Relaxed structures from a DFT study of the (42-61) twin boundary in WC-type WC

They can include metastable forms and reference structures, such as a clean host or a free molecule. Learned potentials proposed many of the starting structures, and made any amorphous part.

One form of the boundary (52 C and 52 W atoms), relaxed in r2SCAN:
104
Lattice="6.3756 0 0 -3.049 6.9512 0 0 0 25.2766" pbc="T T T"
C 1.858 3.799 0.245
W 1.262 5.921 0.18
W 1.792 0.178 0.671
C -0.665 5.012 0.723
W 5.644 1.383 1.123
C 3.194 6.218 1.206
W 3.121 2.58 1.589
C 3.707 0.472 1.68
W 0.593 3.79 2.027
C 1.202 1.663 2.179
W -1.927 5.005 2.536
C 5.049 2.879 2.593
C 2.545 4.087 3.026
W 1.928 6.235 2.968
W 2.454 0.463 3.548
C -0.033 5.328 3.523
W -0.06 1.672 3.983
C -2.509 6.487 4.125
W 3.771 2.857 4.395
C 4.417 0.773 4.471
W 1.252 4.119 4.716
C 1.886 2.043 5.091
C -0.643 3.224 5.218
W -1.282 5.2 5.442
W 2.365 6.341 5.738
C 3.167 4.312 5.916
C 0.536 5.143 6.612
W 0.665 2.852 6.851
W 3.36 1.587 7.096
C 2.776 3.675 7.206
W 5.92 0.463 7.846
C 5.241 2.396 7.868
W -0.947 6.154 8.075
C 1.509 1.284 8.156
W 1.553 4.966 8.525
C 3.967 0.125 8.682
W 4.061 3.715 9.015
C 3.505 5.819 9.125
W 0.201 2.537 9.583
C -0.397 4.661 9.579
W 2.726 1.325 9.989
C 2.149 3.442 10.054
W 5.242 0.107 10.509
C 4.645 2.232 10.564
W -1.65 5.856 10.934
C 0.804 1.021 11.029
W 0.875 4.658 11.396
C 0.275 6.771 11.494
W 3.395 3.448 11.867
C 2.798 5.561 11.965
W -0.461 2.242 12.358
C -1.053 4.358 12.421
W 2.065 1.03 12.818
C 1.469 3.153 12.884
W 1.535 6.773 13.309
C 3.992 1.94 13.362
C 0.133 0.734 13.844
W -2.317 5.568 13.762
W 0.205 4.371 14.228
C -0.38 6.48 14.318
W 2.733 3.161 14.665
C 2.125 5.288 14.817
W 5.253 1.946 15.175
C -1.723 4.073 15.231
W 1.398 0.716 15.606
C 0.781 2.865 15.664
C 3.36 1.624 16.162
W 0.873 6.488 16.186
W 3.386 5.28 16.621
C 5.836 0.464 16.764
W -0.445 4.095 17.034
C -1.091 6.178 17.109
W 2.075 2.832 17.354
C 1.441 4.908 17.729
C 3.97 3.727 17.856
W 4.609 1.751 18.08
W 0.962 0.61 18.376
C 0.16 2.639 18.555
C 2.791 1.808 19.25
W 2.662 4.099 19.49
W -0.034 5.364 19.735
C 0.551 3.276 19.844
C -1.914 4.555 20.507
W -2.593 6.488 20.485
W 4.274 0.797 20.713
C 1.817 5.667 20.795
W 1.774 1.985 21.163
C -0.64 6.826 21.32
W -0.735 3.236 21.654
C -0.179 1.132 21.763
C 3.724 2.29 22.218
W 3.126 4.414 22.221
W 0.6 5.626 22.627
C 1.178 3.509 22.693
W -1.916 6.844 23.148
C -1.319 4.719 23.203
W 4.976 1.095 23.573
C 2.522 5.93 23.667
W 2.452 2.293 24.034
C 3.051 0.18 24.132
W -0.069 3.503 24.505
C 0.529 1.39 24.604
W 3.787 4.709 24.996
C 4.38 2.594 25.06

One form of the boundary (52 C and 52 W atoms), relaxed in r2SCAN:
104
Lattice="6.3756 0 0 -3.049 6.9512 0 0 0 25.075" pbc="T T T"
W 2.361 6.512 0.185
C 2.959 4.398 0.272
W 2.891 0.766 0.669
C 0.438 5.604 0.736
W 0.368 1.975 1.131
C -2.091 6.806 1.202
W 4.225 3.179 1.603
C 4.81 1.068 1.688
W 1.699 4.39 2.068
C 2.302 2.264 2.155
W -0.822 5.587 2.529
C -0.226 3.478 2.62
W 3.02 6.808 3
C 3.626 4.693 3.056
W 3.551 1.062 3.531
C 1.097 5.909 3.578
W 1.055 2.278 3.947
C 1.635 0.136 3.979
W 4.841 3.46 4.416
C 5.538 1.421 4.51
W 2.386 4.689 4.836
C 2.916 2.53 4.999
C 0.4 3.839 5.278
W -0.194 5.888 5.335
W 0.363 0.037 5.712
C -2.068 4.966 5.878
C 1.099 4.323 6.538
W -0.31 2.385 6.71
W 2.406 1.312 6.916
C 1.602 3.215 7.335
W 1.678 6.743 7.543
C 4.272 1.842 7.688
C 0.383 0.673 7.968
W -2.063 5.513 7.976
W 0.414 4.36 8.618
C -0.212 6.472 8.553
W 2.969 3.157 8.986
C 2.389 5.277 9.016
W 5.476 1.918 9.428
C -1.504 4.049 9.534
W 1.635 0.726 9.861
C 1.049 2.842 10.019
W 1.1 6.479 10.384
C 3.542 1.635 10.461
C 6.085 0.432 10.903
W 3.624 5.275 10.851
W -0.233 4.065 11.346
C -0.828 6.186 11.393
W 2.294 2.854 11.793
C 1.697 4.975 11.87
W 4.817 1.648 12.256
C 4.22 3.764 12.341
W 0.966 0.439 12.723
C 0.367 2.553 12.81
W 0.435 6.185 13.206
C 2.889 1.348 13.274
C 5.417 0.145 13.739
W 2.959 4.976 13.668
W -0.898 3.772 14.141
C -1.484 5.883 14.225
W 1.628 2.562 14.605
C 1.024 4.687 14.692
W 4.149 1.364 15.067
C 3.552 3.473 15.157
W 0.307 0.143 15.538
C -0.299 2.258 15.594
C 2.229 1.042 16.115
W -0.224 5.889 16.068
W 2.272 4.673 16.484
C 1.692 6.816 16.517
W -1.515 3.491 16.954
C -2.212 5.53 17.048
W 0.941 2.262 17.374
C 0.41 4.421 17.536
C 2.927 3.112 17.816
W 3.521 1.064 17.873
W 2.964 6.914 18.249
C 5.394 1.985 18.416
C 2.228 2.629 19.075
W 3.637 4.566 19.248
W 0.92 5.639 19.453
C 1.725 3.736 19.872
W 1.649 0.208 20.081
C -0.946 5.11 20.225
W 5.389 1.438 20.513
C 2.944 6.278 20.505
C 3.539 0.479 21.09
W 2.912 2.592 21.156
W 0.357 3.794 21.524
C 0.938 1.674 21.554
W -2.149 5.033 21.965
C 4.83 2.903 22.071
W 1.692 6.226 22.399
C 2.278 4.11 22.557
W 2.227 0.472 22.922
C -0.215 5.316 22.999
W -0.297 1.676 23.388
C -2.758 6.519 23.44
C 4.155 0.766 23.93
W 3.56 2.887 23.884
W 1.033 4.097 24.331
C 1.63 1.976 24.407
W -1.491 5.303 24.794
C -0.893 3.187 24.878

One form of the boundary (52 C and 52 W atoms), relaxed in r2SCAN:
104
Lattice="6.3756 0 0 -3.049 6.9512 0 0 0 25.173" pbc="T T T"
W 2.182 6.157 0.178
C 2.777 4.038 0.252
W 2.71 0.414 0.651
C 0.261 5.25 0.723
W 0.186 1.621 1.114
C -2.268 6.451 1.198
W 4.035 2.828 1.584
C 4.631 0.711 1.661
C 2.119 1.911 2.138
W 1.518 4.035 2.059
W -1.003 5.241 2.523
C -0.409 3.127 2.583
W 2.842 6.444 2.977
C 3.427 4.335 3.088
W 3.388 0.709 3.489
C 0.922 5.547 3.548
W 0.864 1.925 3.933
C -1.565 6.739 4.008
C 5.342 1.064 4.404
W 4.67 3.111 4.376
C 2.793 2.179 4.94
W 2.181 4.279 4.966
C 0.211 3.533 5.111
W -0.395 5.503 5.35
W 3.413 6.701 5.677
C 4.113 4.719 5.884
C 1.45 5.825 6.316
W -0.2 2.554 6.79
W 2.41 1.472 6.981
C 1.78 3.388 7.27
C 4.358 2.167 7.743
W 4.961 0.18 7.776
W -1.873 5.904 8.035
C 0.546 1.015 8.161
W 0.64 4.707 8.478
C -0.05 6.814 8.609
W 3.132 3.48 8.966
C 2.572 5.592 9.09
W -0.728 2.289 9.524
C -1.305 4.406 9.51
W 1.801 1.08 9.948
C 1.226 3.21 10.01
W 1.275 6.83 10.448
C 3.713 1.995 10.499
W 3.81 5.619 10.881
C -0.115 0.783 10.976
W -0.046 4.42 11.342
C -0.648 6.528 11.435
W 2.474 3.211 11.82
C 1.878 5.324 11.903
W 4.995 2.005 12.3
C 4.404 4.119 12.365
W 1.145 0.795 12.765
C 0.549 2.913 12.839
W 0.617 6.537 13.238
C 3.065 1.701 13.309
W 3.141 5.33 13.701
C 5.595 0.5 13.785
W -0.708 4.123 14.17
C -1.304 6.24 14.247
W 1.808 2.916 14.646
C 1.208 5.04 14.724
W 4.329 1.71 15.11
C 3.735 3.824 15.17
W 0.485 0.507 15.564
C -0.1 2.616 15.674
C 2.404 1.404 16.134
W -0.061 6.242 16.076
W 2.463 5.026 16.52
C 4.891 0.213 16.595
W -1.343 3.841 16.963
C -2.016 5.887 16.991
C 0.534 4.772 17.526
W 1.146 2.672 17.553
C 3.115 3.418 17.698
W 3.721 1.448 17.937
W -0.086 0.25 18.263
C -0.786 2.232 18.47
C 1.877 1.127 18.902
W 3.527 4.397 19.377
W 0.917 5.48 19.568
C 1.546 3.563 19.857
C -1.031 4.784 20.33
W -1.634 6.771 20.362
W 5.199 1.047 20.622
C 2.78 5.936 20.748
W 2.686 2.244 21.064
C 3.376 0.137 21.196
W 0.195 3.472 21.553
C 0.754 1.359 21.677
C 4.632 2.545 22.096
W 4.055 4.663 22.11
W 1.525 5.871 22.534
C 2.1 3.741 22.597
W 2.052 0.121 23.035
C -0.386 4.956 23.086
W -0.483 1.333 23.468
C 3.442 6.168 23.562
W 3.373 2.531 23.929
C 3.975 0.423 24.021
W 0.852 3.74 24.406
C 1.449 1.627 24.49
W -1.668 4.947 24.886
C -1.077 2.833 24.951

One form of the boundary (102 C and 102 W atoms), relaxed in r2SCAN:
204
Lattice="6.3756 0 0 0.2775 13.9024 0 0 0 24.7371" pbc="T T T"
C 4.385 10.676 -0.001
C 1.07 3.74 0.087
W 1.001 0.103 0.44
C 4.925 4.952 0.547
W 4.325 7.061 0.451
C 1.866 11.887 0.471
W 4.855 1.312 0.924
W 1.804 8.263 0.897
C 2.396 6.149 1.022
C 5.719 13.091 0.974
W 5.655 9.467 1.344
W 2.328 2.522 1.401
C 2.926 0.402 1.457
C 6.246 7.355 1.473
W 3.121 10.667 1.774
C 0.407 1.602 1.941
W 6.18 3.731 1.874
C 3.733 8.55 1.927
C 1.215 9.768 2.336
W 0.608 11.884 2.286
C 4.248 2.821 2.407
W 3.654 4.933 2.351
W 1.13 6.135 2.82
C 5.087 10.985 2.811
W 4.473 13.103 2.788
C 1.728 4.034 2.895
W 1.679 0.401 3.287
W 4.998 7.346 3.315
C 2.51 12.204 3.272
C 5.565 5.231 3.375
W 5.506 1.605 3.73
W 2.471 8.543 3.727
C 6.414 13.386 3.837
C 3.076 6.418 3.878
W 6.337 9.752 4.13
W 2.984 2.807 4.201
C 3.638 0.722 4.297
C 0.579 7.697 4.267
W 3.748 10.928 4.463
C 1.07 1.944 4.686
W 0.463 3.954 4.671
C 4.403 8.898 4.727
C 1.837 10.063 5.025
C 4.846 3.133 5.089
W 1.413 12.221 5.133
W 4.303 5.185 5.2
W 1.733 6.317 5.603
W 5.184 13.406 5.62
C 2.391 4.346 5.74
C 6.077 11.452 5.811
C 6.228 5.336 6.027
C 3.455 12.095 6.078
W 0.765 1.096 6.438
W 4.198 1.788 6.594
W 1.155 8.803 6.635
W 4.874 9.923 6.559
C 0.399 10.806 6.951
W 3.655 7.497 7.198
C 6.042 2.464 7.372
C 3.032 9.46 7.422
C 2.351 1.385 7.67
W 6.118 6.284 7.676
C 5.587 8.337 7.724
W 2.99 13.159 7.679
W 2.397 4.989 8
C 4.66 0.072 8.063
C 1.732 7.079 8.062
W 5.616 11.99 8.255
W 4.887 3.816 8.558
C 4.22 5.921 8.641
W 1.769 10.763 8.656
C 1.194 12.809 8.783
W 1.015 2.594 8.96
C 0.443 4.728 9.067
W 4.286 9.542 9.162
C 3.677 11.669 9.177
W 3.536 1.39 9.437
C 2.96 3.526 9.509
W 0.469 8.346 9.529
C 6.243 10.446 9.683
W 6.046 0.181 9.967
C 5.464 2.303 10.024
W 2.987 7.12 9.983
C 2.372 9.239 10.125
C 1.59 1.115 10.495
W 5.523 5.932 10.462
W 2.453 12.879 10.503
C 4.92 8.026 10.58
W 1.674 4.722 10.887
C 1.07 6.831 11
W 4.978 11.682 10.973
C 4.407 13.806 10.989
W 4.196 3.52 11.352
W 1.126 10.46 11.445
C 3.585 5.637 11.464
C 0.529 12.599 11.502
W 0.342 2.314 11.829
C 6.12 4.424 11.913
W 3.651 9.254 11.913
C 3.057 11.371 11.979
W 2.861 1.107 12.311
C 2.268 3.227 12.367
W 6.181 8.046 12.361
C 5.583 10.162 12.456
C 4.787 2.015 12.84
W 2.328 6.841 12.82
W 5.652 13.8 12.809
C 1.728 8.951 12.916
C 0.934 0.811 13.343
W 4.849 5.639 13.266
W 1.798 12.59 13.293
C 4.257 7.753 13.39
W 0.998 4.435 13.713
C 0.407 6.548 13.841
W 4.326 11.38 13.769
C 3.727 13.501 13.825
W 3.532 3.235 14.142
W 0.473 10.172 14.243
C 2.92 5.352 14.295
C 6.246 12.3 14.31
W 6.045 2.018 14.654
C 5.438 4.135 14.704
W 2.999 8.969 14.72
C 2.405 11.081 14.776
W 2.181 0.799 15.156
C 1.567 2.917 15.18
W 5.523 7.767 15.189
C 4.925 9.869 15.263
C 4.143 1.698 15.64
W 1.655 6.557 15.684
C 1.088 8.672 15.743
W 4.974 13.501 15.656
W 4.182 5.359 16.095
W 1.147 12.298 16.099
C 0.239 0.516 16.205
C 3.577 7.485 16.247
W 0.316 4.151 16.499
C 6.074 6.205 16.635
W 3.67 11.095 16.57
C 3.015 13.181 16.666
W 2.905 2.975 16.831
W 6.19 9.948 17.04
C 2.25 5.004 17.095
C 5.583 11.958 17.054
C 4.816 3.84 17.394
W 5.24 1.682 17.501
C 1.807 10.77 17.457
W 2.35 8.718 17.568
W 1.469 0.497 17.989
W 4.92 7.586 17.971
C 4.262 9.556 18.109
C 0.577 2.45 18.179
C 3.199 1.807 18.447
C 0.425 8.566 18.395
W 5.888 12.806 18.807
W 1.779 3.979 18.927
W 5.498 5.1 19.004
W 2.455 12.114 18.962
C 6.254 3.096 19.319
W 2.998 6.406 19.566
C 0.611 11.439 19.74
C 3.621 4.442 19.791
W 3.663 0.744 20.047
W 0.535 7.619 20.045
C 4.302 12.517 20.039
C 1.066 5.566 20.092
C 4.921 6.824 20.431
W 4.256 8.913 20.368
C 1.993 13.83 20.431
W 1.037 1.913 20.624
W 1.766 10.087 20.927
W 4.884 3.139 21.025
C 2.433 7.982 21.01
C 5.459 1.094 21.152
W 5.638 11.308 21.328
C 6.21 9.174 21.436
C 2.976 2.234 21.545
W 2.367 4.36 21.531
W 3.117 12.512 21.806
W 6.184 5.556 21.898
C 3.693 10.377 21.878
C 0.41 3.456 22.052
W 0.607 13.721 22.335
W 3.666 6.782 22.351
C 1.189 11.599 22.393
C 4.281 4.664 22.493
W 1.13 7.971 22.831
W 4.2 1.023 22.872
C 1.733 5.876 22.949
C 5.063 12.788 22.863
W 1.675 2.22 23.342
W 4.979 9.18 23.256
C 2.246 0.096 23.358
C 5.583 7.071 23.369
W 2.457 10.382 23.72
W 5.527 3.442 23.814
C 3.068 8.266 23.832
C 6.124 1.304 23.87
W 6.312 11.589 24.198
C 3.596 2.531 24.348
W 3.002 4.648 24.282
C 0.533 9.478 24.282
W 0.472 5.857 24.73
W 3.792 12.795 24.68

The cleaved cell (52 C and 52 W atoms, net moment 0.9 μB), relaxed in r2SCAN with forces of up to 0.18 eV/Å left:
104
Lattice="6.3756 0 0 -3.049 6.9512 0 0 0 38.173" pbc="T T F"
W -0.051 2.585 6.848
W 2.408 1.425 7.208
C 1.746 3.376 7.316
W 4.96 0.217 7.642
C 4.366 2.181 7.69
W -1.888 5.952 8.103
C 0.511 1.07 8.15
W 0.615 4.661 8.539
C 0.019 6.794 8.585
W 3.142 3.488 8.953
C 2.57 5.611 9.039
W -0.724 2.281 9.498
C -1.31 4.405 9.515
W 1.81 1.082 9.947
C 1.212 3.204 10.038
W 1.281 6.823 10.404
C 3.725 1.989 10.489
W 3.81 5.618 10.862
C -0.114 0.784 10.962
W -0.049 4.413 11.353
C -0.638 6.525 11.426
W 2.476 3.206 11.818
C 1.882 5.324 11.889
W 4.997 2 12.291
C 4.401 4.115 12.359
W 1.146 0.791 12.758
C 0.549 2.905 12.836
W 0.618 6.533 13.227
C 3.068 1.696 13.3
W 3.141 5.327 13.691
C 5.595 0.496 13.775
W -0.708 4.119 14.166
C -1.303 6.237 14.239
W 1.809 2.912 14.64
C 1.208 5.037 14.716
W 4.33 1.706 15.103
C 3.736 3.821 15.164
W 0.486 0.504 15.557
C -0.1 2.613 15.669
C 2.405 1.401 16.129
W -0.059 6.241 16.07
W 2.464 5.024 16.512
C 4.894 0.211 16.588
W -1.342 3.84 16.959
C -2.016 5.885 16.985
W 1.148 2.669 17.546
C 0.537 4.77 17.52
C 3.116 3.417 17.693
W 3.722 1.446 17.93
W -0.087 0.249 18.257
C -0.784 2.23 18.465
C 1.877 1.125 18.894
W 3.53 4.401 19.37
W 0.918 5.484 19.563
C 1.549 3.567 19.852
C -1.029 4.786 20.324
W -1.632 6.774 20.357
W 5.202 1.05 20.617
C 2.782 5.938 20.743
W 2.689 2.247 21.059
C 3.379 0.139 21.19
W 0.197 3.475 21.547
C 0.758 1.362 21.671
C 4.633 2.548 22.09
W 4.058 4.666 22.104
W 1.528 5.875 22.529
C 2.104 3.744 22.59
W 2.054 0.125 23.029
C -0.384 4.96 23.08
W -0.481 1.337 23.464
C 3.445 6.173 23.558
W 3.376 2.535 23.924
C 3.978 0.427 24.018
W 0.854 3.742 24.397
C 1.451 1.631 24.484
C -1.073 2.837 24.948
W -1.665 4.952 24.882
C 2.782 4.042 25.416
W 2.185 6.161 25.35
W 2.714 0.417 25.822
C 0.261 5.253 25.888
W 0.188 1.624 26.284
C -2.261 6.458 26.365
C 4.637 0.715 26.843
W 4.041 2.832 26.754
W 1.517 4.033 27.211
C 2.12 1.91 27.297
W -0.998 5.253 27.696
C -0.409 3.13 27.764
C 3.444 4.326 28.238
W 2.857 6.456 28.164
W 3.384 0.733 28.677
C 0.914 5.543 28.699
W 0.857 1.935 29.091
C -1.578 6.756 29.19
C 5.4 1.027 29.573
W 4.669 3.109 29.585
C 2.787 2.272 29.95
W 2.15 4.287 30.032
C 0.218 3.527 30.378
W -0.369 5.445 30.482
C 4.063 4.758 30.873
W 3.213 6.583 30.948
C 1.444 5.987 31.325

The cleaved cell (52 C and 52 W atoms, net moment 0.6 μB), relaxed in r2SCAN with forces of up to 0.22 eV/Å left:
104
Lattice="6.3756 0 0 -3.049 6.9512 0 0 0 38.173" pbc="T T F"
W -0.028 2.565 7.062
W 2.432 1.428 7.431
C 0.024 6.314 7.388
C 1.745 3.381 7.514
W 4.995 0.172 7.889
C 4.382 2.178 7.884
W -1.886 5.944 8.341
C 0.549 1.057 8.36
W 0.607 4.665 8.73
C 0.021 6.825 8.905
W 3.145 3.488 9.168
C 2.542 5.586 9.28
W -0.722 2.263 9.699
C -1.302 4.39 9.732
W 1.808 1.082 10.178
C 1.231 3.183 10.254
W 1.302 6.809 10.64
C 3.732 1.987 10.705
W 3.816 5.605 11.087
C -0.107 0.776 11.188
W -0.039 4.401 11.569
C -0.63 6.517 11.651
W 2.487 3.199 12.037
C 1.887 5.316 12.115
W 5.005 1.993 12.513
C 4.414 4.106 12.579
W 1.155 0.785 12.984
C 0.557 2.901 13.058
C 3.076 1.692 13.524
W 0.627 6.528 13.453
W 3.151 5.323 13.918
C 5.604 0.491 14
W -0.699 4.115 14.389
C -1.295 6.232 14.465
W 1.819 2.908 14.864
C 1.219 5.034 14.941
W 4.34 1.702 15.327
C 3.745 3.817 15.387
W 0.496 0.501 15.782
C -0.091 2.611 15.892
W -0.049 6.238 16.296
C 2.415 1.398 16.354
W 2.474 5.021 16.738
C 4.904 0.209 16.813
W -1.332 3.837 17.184
C -2.006 5.883 17.21
C 0.547 4.769 17.745
W 1.157 2.667 17.772
C 3.126 3.415 17.918
W 3.731 1.444 18.154
W -0.077 0.248 18.483
C -0.774 2.23 18.692
C 1.886 1.125 19.119
W 3.544 4.399 19.594
W 0.93 5.481 19.787
C 1.56 3.563 20.073
C -1.016 4.785 20.548
W -1.619 6.772 20.581
W 5.215 1.05 20.84
C 2.796 5.937 20.965
W 2.702 2.246 21.282
C 3.391 0.139 21.414
W 0.211 3.474 21.771
C 0.771 1.361 21.896
C 4.646 2.548 22.314
W 4.071 4.666 22.327
C 2.117 3.743 22.813
W 1.541 5.874 22.752
W 2.067 0.125 23.254
C -0.372 4.96 23.304
W -0.468 1.337 23.687
C 3.459 6.173 23.781
W 3.389 2.535 24.146
C 3.99 0.428 24.242
W 0.867 3.742 24.619
C 1.465 1.631 24.71
W -1.652 4.951 25.105
C -1.06 2.837 25.173
C 2.795 4.042 25.639
W 2.198 6.16 25.569
W 2.727 0.417 26.051
C 0.273 5.251 26.114
W 0.202 1.626 26.511
C -2.248 6.457 26.589
W 4.057 2.83 26.98
C 4.647 0.72 27.063
W 1.537 4.039 27.435
C 2.131 1.915 27.526
W -0.983 5.244 27.921
C -0.393 3.131 27.996
C 3.465 4.329 28.442
W 2.859 6.463 28.365
W 3.39 0.727 28.909
C 0.95 5.552 28.957
W 0.862 1.949 29.339
C -1.614 6.754 29.434
W 4.709 3.095 29.823
C 5.369 0.999 29.855
C 2.802 2.277 30.168
W 2.208 4.298 30.215
C 0.28 3.549 30.648
W -0.391 5.446 30.669
W 3.461 6.587 31.05
C 4.096 4.713 31.111
